Relaxed structures from a DFT study of SiHOC(CH3)(CHC(CH3)(O)) adsorbed on Si-terminated PtSi(011) (axes b < a < c)

They can include metastable forms and reference structures, such as a clean host or a free molecule. Learned potentials proposed many of the starting structures, and made any amorphous part.

A slab (C5H8O2Pt48Si49), relaxed in rev-vdW-DF2 with the first 48 atoms held:
112
Lattice="13.2958 0 0 -5.9615 11.8844 0 0 0 25" pbc="T T F"
Si 6.135 1.099 6
Si 12.101 1.52 6
Si 1.321 4.07 6
Si 7.286 4.491 6
Si -3.494 7.041 6
Si 2.472 7.462 6
Si 4.988 10.012 6
Si -2.342 10.433 6
Pt 3.877 0.831 6.859
Pt 8.06 2.352 6.859
Pt -0.938 3.802 6.859
Pt 3.245 5.323 6.859
Pt 7.544 6.773 6.859
Pt -1.569 8.294 6.859
Pt 2.729 9.744 6.859
Pt 6.912 11.265 6.859
Pt 10.164 0.376 7.21
Pt 1.167 1.826 7.21
Pt 5.35 3.347 7.21
Pt 9.648 4.797 7.21
Pt 0.535 6.318 7.21
Pt 4.834 7.768 7.21
Pt -4.279 9.289 7.21
Pt 0.019 10.739 7.21
Si 7.906 0.108 8.069
Si 10.422 2.658 8.069
Si 3.091 3.079 8.069
Si 5.607 5.629 8.069
Si -1.723 6.051 8.069
Si 0.793 8.601 8.069
Si 6.758 9.022 8.069
Si -4.021 11.572 8.069
Si 4.608 0.151 9.099
Si 7.124 2.701 9.099
Si -0.206 3.122 9.099
Si 2.31 5.672 9.099
Si 8.275 6.093 9.099
Si -2.505 8.643 9.099
Si 3.461 9.065 9.099
Si 5.977 11.615 9.099
Pt 0.567 0.984 9.958
Pt 4.866 2.433 9.958
Pt 9.049 3.955 9.958
Pt 0.051 5.405 9.958
Pt 4.234 6.926 9.958
Pt 8.533 8.376 9.958
Pt -0.58 9.897 9.958
Pt 3.719 11.347 9.958
Pt 6.949 0.459 10.268
Pt 11.199 1.968 10.263
Pt 2.128 3.439 10.256
Pt 6.342 4.932 10.346
Pt -2.678 6.412 10.269
Pt 1.548 7.91 10.261
Pt 5.802 9.377 10.261
Pt -3.271 10.886 10.262
Si 8.948 1.656 11.03
Si 2.835 1.299 11.118
Si -1.958 4.275 11.119
Si 4.093 4.633 11.103
Si -0.689 7.589 11.122
Si 1.7 10.199 11.12
Si 7.794 10.549 11.124
Si 6.503 7.245 11.155
Si 5.488 1.65 12.248
Si 8.045 4.213 12.25
Si -0.447 1.222 12.286
Si 0.714 4.645 12.28
Si 3.239 7.178 12.303
Si 9.194 7.588 12.298
Si -1.591 10.12 12.301
Si 4.397 10.545 12.297
Pt 10.521 0.98 13.009
Pt 1.507 2.449 13.012
Pt 0.92 6.952 13.031
Pt -3.911 9.909 13.043
Pt 10.01 5.373 13.055
Pt 5.21 8.374 13.067
Pt 0.375 11.309 13.07
Pt 3.573 0.434 13.202
Pt 7.803 1.854 13.158
Pt -1.231 3.419 13.215
Pt 3.03 4.862 13.194
Pt 7.256 6.378 13.24
Pt -1.811 7.821 13.203
Pt 2.429 9.385 13.244
Pt 6.689 10.825 13.209
Pt 5.82 3.931 13.299
Si 9.794 3.099 14.114
Si 2.683 11.692 14.127
Si 1.295 0.184 14.194
Si 3.702 2.711 14.164
Si -0.973 5.698 14.156
Si 4.947 6.114 14.228
Si 7.488 8.675 14.176
Si 0.126 9.075 14.17
Si 6.763 2.594 15.154
O 2.8 11.845 15.79
H 5.716 1.931 15.986
C 9.341 3.075 16.035
O 7.915 3.001 16.26
H 9.324 5.225 16.322
H 5.175 10.732 16.272
C 9.836 0.53 16.453
C 10.062 1.859 16.565
H 10.915 4.47 16.599
C 9.831 4.34 16.732
H 10.968 2.107 17.125
C 4.759 11.378 17.065
H 5.588 11.826 17.626
H 4.174 10.729 17.735
H 9.614 4.269 17.809

A slab (C5H8O2Pt48Si49), relaxed in rev-vdW-DF2 with the first 48 atoms held:
112
Lattice="13.2958 0 0 -5.9615 11.8844 0 0 0 25" pbc="T T F"
Si 6.135 1.099 6
Si 12.101 1.52 6
Si 1.321 4.07 6
Si 7.286 4.491 6
Si -3.494 7.041 6
Si 2.472 7.462 6
Si 4.988 10.012 6
Si -2.342 10.433 6
Pt 3.877 0.831 6.859
Pt 8.06 2.352 6.859
Pt -0.938 3.802 6.859
Pt 3.245 5.323 6.859
Pt 7.544 6.773 6.859
Pt -1.569 8.294 6.859
Pt 2.729 9.744 6.859
Pt 6.912 11.265 6.859
Pt 10.164 0.376 7.21
Pt 1.167 1.826 7.21
Pt 5.35 3.347 7.21
Pt 9.648 4.797 7.21
Pt 0.535 6.318 7.21
Pt 4.834 7.768 7.21
Pt -4.279 9.289 7.21
Pt 0.019 10.739 7.21
Si 7.906 0.108 8.069
Si 10.422 2.658 8.069
Si 3.091 3.079 8.069
Si 5.607 5.629 8.069
Si -1.723 6.051 8.069
Si 0.793 8.601 8.069
Si 6.758 9.022 8.069
Si -4.021 11.572 8.069
Si 4.608 0.151 9.099
Si 7.124 2.701 9.099
Si -0.206 3.122 9.099
Si 2.31 5.672 9.099
Si 8.275 6.093 9.099
Si -2.505 8.643 9.099
Si 3.461 9.065 9.099
Si 5.977 11.615 9.099
Pt 0.567 0.984 9.958
Pt 4.866 2.433 9.958
Pt 9.049 3.955 9.958
Pt 0.051 5.405 9.958
Pt 4.234 6.926 9.958
Pt 8.533 8.376 9.958
Pt -0.58 9.897 9.958
Pt 3.719 11.347 9.958
Pt 6.95 0.477 10.269
Pt 11.17 1.971 10.261
Pt 2.133 3.442 10.265
Pt 6.358 4.923 10.271
Pt -2.676 6.415 10.259
Pt 1.545 7.91 10.259
Pt 5.785 9.377 10.324
Pt -3.257 10.875 10.273
Si 2.86 1.305 11.115
Si 8.94 1.641 11.121
Si -1.968 4.272 11.123
Si 4.123 4.611 11.116
Si 6.535 7.231 11.061
Si -0.684 7.581 11.127
Si 1.686 10.214 11.113
Si 7.793 10.567 11.062
Si -0.441 1.268 12.285
Si 5.519 1.641 12.288
Si 8.054 4.18 12.264
Si 0.721 4.633 12.294
Si 3.246 7.172 12.298
Si 9.195 7.573 12.289
Si -1.601 10.141 12.288
Si 4.353 10.603 12.262
Pt 10.538 1 13.049
Pt 10.02 5.401 13.038
Pt 0.915 6.937 13.049
Pt -3.949 9.886 13.048
Pt 0.377 11.349 13.042
Pt 1.549 2.439 13.064
Pt 5.731 3.91 13.098
Pt 7.204 6.348 13.135
Pt 6.697 10.866 13.129
Pt 3.568 0.432 13.217
Pt 7.834 1.908 13.206
Pt -1.238 3.418 13.218
Pt 3.042 4.882 13.217
Pt -1.802 7.853 13.209
Pt 5.171 8.477 13.151
Pt 2.412 9.364 13.199
Si 1.306 0.2 14.123
Si 7.472 8.637 14.061
Si 3.819 2.703 14.176
Si 9.774 3.15 14.183
Si -0.997 5.708 14.168
Si 5.017 5.993 14.225
Si 0.133 9.097 14.171
Si 2.649 11.654 14.184
Si 4.804 7.973 15.462
O 0.949 0.326 15.766
H 11.548 0.213 15.909
H -4.188 9.897 16.004
C 7.422 8.581 16.055
H 3.574 8.297 16.233
C 8.039 9.922 16.245
H 7.8 6.462 16.325
H 9.265 7.472 16.333
C 7.489 11.161 16.254
O 6.045 8.489 16.444
C 8.213 7.428 16.653
C 6.148 11.604 16.72
H 5.568 10.764 17.117
H 12.245 0.471 17.517
H 8.174 7.482 17.752

A slab (C5H8O2Pt48Si49), relaxed in rev-vdW-DF2 with the first 48 atoms held:
112
Lattice="13.2958 0 0 -5.9615 11.8844 0 0 0 25" pbc="T T F"
Si 6.135 1.099 6
Si 12.101 1.52 6
Si 1.321 4.07 6
Si 7.286 4.491 6
Si -3.494 7.041 6
Si 2.472 7.462 6
Si 4.988 10.012 6
Si -2.342 10.433 6
Pt 3.877 0.831 6.859
Pt 8.06 2.352 6.859
Pt -0.938 3.802 6.859
Pt 3.245 5.323 6.859
Pt 7.544 6.773 6.859
Pt -1.569 8.294 6.859
Pt 2.729 9.744 6.859
Pt 6.912 11.265 6.859
Pt 10.164 0.376 7.21
Pt 1.167 1.826 7.21
Pt 5.35 3.347 7.21
Pt 9.648 4.797 7.21
Pt 0.535 6.318 7.21
Pt 4.834 7.768 7.21
Pt -4.279 9.289 7.21
Pt 0.019 10.739 7.21
Si 7.906 0.108 8.069
Si 10.422 2.658 8.069
Si 3.091 3.079 8.069
Si 5.607 5.629 8.069
Si -1.723 6.051 8.069
Si 0.793 8.601 8.069
Si 6.758 9.022 8.069
Si -4.021 11.572 8.069
Si 4.608 0.151 9.099
Si 7.124 2.701 9.099
Si -0.206 3.122 9.099
Si 2.31 5.672 9.099
Si 8.275 6.093 9.099
Si -2.505 8.643 9.099
Si 3.461 9.065 9.099
Si 5.977 11.615 9.099
Pt 0.567 0.984 9.958
Pt 4.866 2.433 9.958
Pt 9.049 3.955 9.958
Pt 0.051 5.405 9.958
Pt 4.234 6.926 9.958
Pt 8.533 8.376 9.958
Pt -0.58 9.897 9.958
Pt 3.719 11.347 9.958
Pt 11.171 1.95 10.242
Pt 6.954 0.477 10.275
Pt 2.15 3.435 10.261
Pt 6.358 4.932 10.255
Pt -2.693 6.415 10.339
Pt 1.529 7.912 10.265
Pt 5.81 9.391 10.269
Pt -3.265 10.873 10.268
Si -1.925 4.258 11.013
Si 2.855 1.289 11.126
Si 8.942 1.634 11.127
Si 4.135 4.609 11.128
Si 6.503 7.238 11.112
Si 1.705 10.214 11.117
Si 7.805 10.553 11.125
Si -0.71 7.611 11.194
Si 0.781 4.592 12.238
Si 9.211 7.593 12.215
Si -0.408 1.206 12.276
Si 5.553 1.642 12.297
Si 8.042 4.196 12.3
Si 3.252 7.161 12.286
Si -1.553 10.118 12.31
Si 4.382 10.566 12.298
Pt 10.543 0.987 13.043
Pt 1.571 2.421 13.045
Pt 0.913 6.908 13.038
Pt 5.225 8.382 13.037
Pt -3.87 9.858 13.042
Pt 0.42 11.35 13.05
Pt -1.222 3.398 13.083
Pt 5.737 3.946 13.06
Pt 3.597 0.41 13.204
Pt 3.048 4.873 13.223
Pt 10.015 5.427 13.184
Pt 7.264 6.373 13.19
Pt 2.439 9.328 13.197
Pt 6.701 10.824 13.205
Pt 7.88 1.924 13.251
Pt -1.787 7.86 13.475
Si 9.854 3.136 14.142
Si -0.833 5.588 14.079
Si 7.465 8.688 14.13
Si 1.318 0.17 14.175
Si 3.828 2.702 14.179
Si 4.987 6.125 14.179
Si 0.195 9.123 14.195
Si 2.692 11.623 14.193
Si -3.094 6.781 15.208
O 9.996 3.237 15.812
H 9.058 7.396 15.934
C -1.004 5.339 16.03
H 11.247 0.862 16.075
C 11.248 2.981 16.357
C -1.04 3.881 16.396
O -2.248 5.988 16.391
H 1.102 5.608 16.493
H 0.153 7.117 16.508
H -0.108 3.507 16.827
C 0.13 6.048 16.764
C 11.367 1.594 16.895
H 12.337 1.428 17.38
H 10.56 1.402 17.618
H -0.019 5.948 17.85

A slab (C5H8O2Pt48Si49), relaxed in rev-vdW-DF2 with the first 48 atoms held:
112
Lattice="13.2958 0 0 -5.9615 11.8844 0 0 0 25" pbc="T T F"
Si 6.135 1.099 6
Si 12.101 1.52 6
Si 1.321 4.07 6
Si 7.286 4.491 6
Si -3.494 7.041 6
Si 2.472 7.462 6
Si 4.988 10.012 6
Si -2.342 10.433 6
Pt 3.877 0.831 6.859
Pt 8.06 2.352 6.859
Pt -0.938 3.802 6.859
Pt 3.245 5.323 6.859
Pt 7.544 6.773 6.859
Pt -1.569 8.294 6.859
Pt 2.729 9.744 6.859
Pt 6.912 11.265 6.859
Pt 10.164 0.376 7.21
Pt 1.167 1.826 7.21
Pt 5.35 3.347 7.21
Pt 9.648 4.797 7.21
Pt 0.535 6.318 7.21
Pt 4.834 7.768 7.21
Pt -4.279 9.289 7.21
Pt 0.019 10.739 7.21
Si 7.906 0.108 8.069
Si 10.422 2.658 8.069
Si 3.091 3.079 8.069
Si 5.607 5.629 8.069
Si -1.723 6.051 8.069
Si 0.793 8.601 8.069
Si 6.758 9.022 8.069
Si -4.021 11.572 8.069
Si 4.608 0.151 9.099
Si 7.124 2.701 9.099
Si -0.206 3.122 9.099
Si 2.31 5.672 9.099
Si 8.275 6.093 9.099
Si -2.505 8.643 9.099
Si 3.461 9.065 9.099
Si 5.977 11.615 9.099
Pt 0.567 0.984 9.958
Pt 4.866 2.433 9.958
Pt 9.049 3.955 9.958
Pt 0.051 5.405 9.958
Pt 4.234 6.926 9.958
Pt 8.533 8.376 9.958
Pt -0.58 9.897 9.958
Pt 3.719 11.347 9.958
Pt -3.254 10.881 10.237
Pt 6.955 0.47 10.263
Pt 11.171 1.96 10.252
Pt 2.124 3.44 10.27
Pt 6.353 4.938 10.255
Pt -2.681 6.393 10.337
Pt 1.542 7.91 10.268
Pt 5.8 9.388 10.268
Si 2.855 1.304 11.102
Si 8.94 1.642 11.115
Si -1.936 4.249 11.107
Si 4.119 4.616 11.124
Si 6.508 7.242 11.119
Si -0.681 7.571 11.147
Si 1.696 10.212 11.125
Si 7.787 10.575 11.052
Si -0.437 1.236 12.28
Si 5.549 1.652 12.283
Si 8.061 4.209 12.284
Si 0.725 4.598 12.311
Si 3.239 7.168 12.292
Si 9.201 7.587 12.254
Si -1.558 10.139 12.284
Si 4.37 10.542 12.279
Pt -3.911 9.9 12.937
Pt 10.554 0.959 13.019
Pt 5.726 3.954 13.015
Pt 0.91 6.922 13.041
Pt 0.409 11.352 13.046
Pt 1.534 2.381 13.102
Pt 5.201 8.378 13.075
Pt 6.696 10.824 13.145
Pt 3.595 0.432 13.178
Pt 7.851 1.905 13.202
Pt -1.259 3.407 13.208
Pt 3.02 4.865 13.212
Pt -1.786 7.872 13.229
Pt 2.433 9.343 13.208
Pt 9.975 5.505 13.291
Pt 7.187 6.381 13.328
Si 1.324 0.09 14.101
Si 3.845 2.717 14.132
Si 7.519 8.739 14.125
Si 9.802 3.06 14.17
Si -0.969 5.691 14.215
Si 4.903 6.151 14.229
Si 0.162 9.09 14.178
Si 2.67 11.633 14.192
Si 8.515 5.935 15.23
O -4.765 11.714 15.754
C 8.106 8.589 16.002
H 3.877 0.099 16.142
H 8.453 4.775 16.168
O 8.583 7.236 16.247
C -4.049 9.493 16.403
C -3.873 10.826 16.36
H 6.055 8.135 16.612
H 6.525 9.852 16.784
C 6.877 8.815 16.89
H -3.251 8.94 16.906
C -2.684 11.514 16.945
H -2.044 10.815 17.496
H 2.956 0.439 17.618
H 7.148 8.636 17.941
